Relaxed crystal structures

Ba6N3HBr2 (P-3m1), relaxed in r2SCAN+rVV10:
{"group": "P-3m1", "cell": {"a": 4.07, "c": 22.583}, "sites": [["Ba", "2c", 0, 0, 0.2858], ["Ba", "2d", "1/3", "2/3", 0.0652], ["Ba", "2d", "1/3", "2/3", 0.5836], ["N", "1a", 0, 0, 0], ["N", "2d", "1/3", "2/3", 0.3507], ["H", "1b", 0, 0, 0.5], ["Br", "2d", "1/3", "2/3", 0.8245]]}

Li5NBr2 (Immm), relaxed in r2SCAN+rVV10:
{"group": "Immm", "cell": {"a": 5.98, "b": 11.643, "c": 3.879}, "sites": [["N", "2a", 0, 0, 0], ["Li", "2c", 0, 0, 0.5], ["Li", "8n", 0.2172, 0.1199, 0], ["Br", "4g", 0, 0.3263, 0]]}

NH4InBr2 (P-4m2), relaxed in r2SCAN+rVV10:
{"group": "P-4m2", "cell": {"a": 5.611, "c": 3.939}, "sites": [["In", "1a", 0, 0, 0], ["N", "1b", 0.5, 0.5, 0], ["Br", "2g", 0, 0.5, 0.4951], ["H", "4k", 0.3496, 0.5, 0.1509]]}

NH4InBr2 (P-42m), relaxed in r2SCAN+rVV10:
{"group": "P-42m", "cell": {"a": 3.951, "c": 7.972}, "sites": [["In", "1a", 0, 0, 0], ["N", "1c", 0, 0, 0.5], ["Br", "2h", 0.5, 0.5, 0.2478], ["H", "4n", 0.1507, 0.1507, 0.575]]}

Sn(NH3)Br2 (Cm), relaxed in r2SCAN+rVV10:
{"group": "Cm", "cell": {"a": 8.084, "b": 8.411, "c": 6.063, "beta": 140.38}, "sites": [["Sn", "2a", 0.018, 0, 0], ["Br", "4b", 0.339, 0.2277, 0.1476], ["N", "2a", 0.3124, 0, 0.5843], ["H", "2a", 0.2261, 0, 0.6466], ["H", "4b", 0.4307, 0.0976, 0.6996]]}

NH4InBr2 (F-43m), relaxed in r2SCAN+rVV10:
{"group": "F-43m", "cell": {"a": 7.939}, "sites": [["In", "4a", 0, 0, 0], ["N", "4b", 0.5, 0.5, 0.5], ["Br", "4c", 0.25, 0.25, 0.25], ["Br", "4d", 0.75, 0.75, 0.75], ["H", "16e", 0.5749, 0.5749, 0.5749]]}

Sn(NH3)Br2 (Cm), relaxed in r2SCAN+rVV10:
{"group": "Cm", "cell": {"a": 10.294, "b": 5.737, "c": 5.837, "beta": 130.93}, "sites": [["Sn", "2a", 0, 0, 0], ["Br", "2a", 0.0731, 0, 0.5485], ["Br", "2a", 0.5758, 0, 0.0945], ["N", "2a", 0.2916, 0, 0.2959], ["H", "2a", 0.3514, 0, 0.5212], ["H", "4b", 0.3351, 0.1436, 0.261]]}

Sn(NH3)2Br2 (C2/m), relaxed in r2SCAN+rVV10:
{"group": "C2/m", "cell": {"a": 10.866, "b": 5.949, "c": 5.966, "beta": 122.08}, "sites": [["Sn", "2a", 0, 0, 0], ["Br", "2c", 0, 0, 0.5], ["Br", "2b", 0, 0.5, 0], ["N", "4i", 0.2778, 0, 0.2912], ["H", "4i", 0.311, 0, 0.4864], ["H", "8j", 0.3254, 0.137, 0.2661]]}

Sn(NH3)2Br2 (C2), relaxed in r2SCAN:
{"group": "C2", "cell": {"a": 8.631, "b": 8.342, "c": 6.478, "beta": 131.63}, "sites": [["Sn", "2a", 0, 0, 0], ["N", "4c", 0.2077, 0.4489, 0.9906], ["H", "4c", 0.1011, 0.3716, 0.8372], ["H", "4c", 0.1301, 0.5522, 0.9536], ["H", "4c", 0.2423, 0.9035, 0.828], ["Br", "4c", 0.1943, 0.7744, 0.397]]}

Sn(NH3)2Br2 (Imm2), relaxed in r2SCAN+rVV10:
{"group": "Imm2", "cell": {"a": 8.59, "b": 5.919, "c": 6.469}, "sites": [["Sn", "2a", 0, 0, 0], ["Br", "2a", 0, 0, 0.4178], ["Br", "2b", 0, 0.5, 0.0515], ["N", "4c", 0.2878, 0, 0.0635], ["H", "4c", 0.319, 0, 0.2155], ["H", "8e", 0.3384, 0.1382, 0.9976]]}

NH4GaBr2 (P1), relaxed in r2SCAN:
{"group": "P1", "cell": {"a": 4.982, "b": 6.334, "c": 4.397, "alpha": 76.88, "beta": 89.8, "gamma": 90.27}, "sites": [["Ga", "1a", 0.095, 0.07, 0.035], ["N", "1a", 0.5786, 0.5349, -0.2501], ["Br", "1a", 0.0784, 0.6368, 0.2148], ["Br", "1a", 0.5458, 0.0796, 0.4381], ["H", "1a", 0.4124, 0.5339, -0.11], ["H", "1a", 0.7485, 0.5327, -0.1171], ["H", "1a", 0.5745, 0.4043, 0.6473], ["H", "1a", 0.5778, 0.6773, 0.5828]]}

NH4InBr2 (Pmm2), relaxed in r2SCAN+rVV10:
{"group": "Pmm2", "cell": {"a": 5.585, "b": 5.652, "c": 4.01}, "sites": [["N", "1a", 0, 0, 0], ["H", "2e", 0.1511, 0, 0.1481], ["H", "2g", 0, 0.1493, 0.8518], ["In", "1d", 0.5, 0.5, 0.1336], ["Br", "1b", 0, 0.5, 0.5154], ["Br", "1c", 0.5, 0, 0.4991]]}

NH4In2Br3 (P-42m), relaxed in r2SCAN:
{"group": "P-42m", "cell": {"a": 3.987, "c": 12.018}, "sites": [["In", "2g", 0, 0, 0.1644], ["N", "1c", 0, 0, 0.5], ["Br", "1d", 0.5, 0.5, 0], ["Br", "2h", 0.5, 0.5, 0.3309], ["H", "4n", 0.1491, 0.1491, 0.5497]]}

NH4In2Br3 (P2), relaxed in r2SCAN:
{"group": "P2", "cell": {"a": 4.064, "b": 4.04, "c": 12.001, "beta": 90.59}, "sites": [["In", "2e", 0.1087, 0.03, 0.1643], ["N", "1b", 0, -0.0583, 0.5], ["Br", "1c", 0.5, 0.463, 0], ["Br", "2e", 0.5007, 0.4485, 0.3341], ["H", "2e", 0.1486, 0.0887, 0.5495], ["H", "2e", 0.8558, 0.7943, 0.5499]]}

NH4GeBr3 (R3), relaxed in r2SCAN+rVV10:
{"group": "R3", "cell": {"a": 7.504, "c": 10.8}, "sites": [["Ge", "3a", 0, 0, 0], ["Br", "9b", 0.3292, 0.1282, 0.122], ["N", "3a", 0, 0, 0.5206], ["H", "3a", 0, 0, 0.6156], ["H", "9b", -0.0043, 0.1279, 0.4901]]}

Sn(NH3)2Br2 (C2), relaxed in r2SCAN+rVV10:
{"group": "C2", "cell": {"a": 8.48, "b": 8.08, "c": 6.381, "beta": 131.35}, "sites": [["Sn", "2a", 0, 0, 0], ["N", "4c", 0.206, 0.4431, 0.991], ["H", "4c", 0.1044, 0.3576, 0.8429], ["H", "4c", 0.1198, 0.5475, 0.9404], ["H", "4c", 0.2435, 0.9021, 0.8223], ["Br", "4c", 0.1962, 0.7651, 0.4003]]}

Sn(NH3)2Br2 (Fmm2), relaxed in r2SCAN+rVV10:
{"group": "Fmm2", "cell": {"a": 9.38, "b": 8.447, "c": 8.108}, "sites": [["Sn", "4a", 0, 0, 0], ["Br", "8d", 0.3011, 0, 0.0565], ["N", "8c", 0, 0.1834, 0.2061], ["H", "8c", 0, 0.1333, 0.3206], ["H", "16e", 0.0876, 0.2547, 0.1951]]}
